Relaxed point defects in In2AlP3 (I-4m2)

Each is one defect in a periodic cell, named by the atoms that it adds and removes. Nearby atoms may have rearranged, and its site needn't be the most stable one. Unless it was free, the lattice is the bulk crystal's, which may come from another functional.

One In vacancy (Al10In19P30, net moment 1 μB), relaxed in r2SCAN:
59
Lattice="6.1004 2.0335 8.6538 0 -8.1339 -17.3077 16.2678 16.2678 17.3077" pbc="T T T"
In 4.005 -4.023 -11.51
P 1.981 -4.047 -9.966
Al 6.097 -1.979 -8.712
P 4.079 -2.01 -7.421
P 8.116 -1.992 -7.423
In 4.582 -4.023 -5.876
In 8.082 0.042 -5.886
In 7.587 -3.994 -5.848
P 10.135 0.094 -4.358
P 6.063 -0.049 -4.342
In 6.076 -2.237 -2.941
In 10.183 2.111 -2.797
P 8.135 2.028 -1.289
P 12.256 2.085 -1.321
Al 4.045 0.017 -0.004
Al 8.123 -0.001 -0.002
Al 8.171 4.039 0
Al 12.189 4.074 0.005
P 1.981 0.063 1.249
P 6.085 0.036 1.275
P 10.176 4.07 1.297
P 14.255 4.163 1.282
In 10.11 2.018 2.812
In 5.923 2.075 2.805
In 10.185 6.121 2.811
In 14.284 6.218 2.852
P 3.747 2.109 4.223
P 8.021 2.048 4.289
P 12.228 6.097 4.331
P 16.309 6.362 4.55
In 12.195 4.026 5.827
In 8.11 4.077 5.818
In 12.33 8.184 5.779
P 16.275 8.233 5.924
P 6.06 4.092 7.325
P 14.453 8.099 7.303
P 18.101 8.102 7.277
P 10.268 8.175 7.336
P 10.155 4.081 7.355
Al 6.078 2.022 8.578
Al 10.17 6.126 8.625
Al 14.277 10.228 8.631
Al 18.265 10.203 8.608
P 12.204 6.149 9.905
P 12.205 10.23 9.916
P 16.284 10.199 9.94
P 20.328 10.191 9.869
In 12.188 8.186 11.45
In 16.453 12.245 11.465
P 14.337 12.243 12.933
P 18.615 12.228 12.886
P 14.238 8.165 12.964
In 18.295 14.226 14.445
In 14.309 10.216 14.465
P 16.195 14.245 15.923
P 20.324 14.263 15.994
Al 16.268 12.249 17.268
In 18.344 14.345 20.133
In 20.224 16.343 23.05
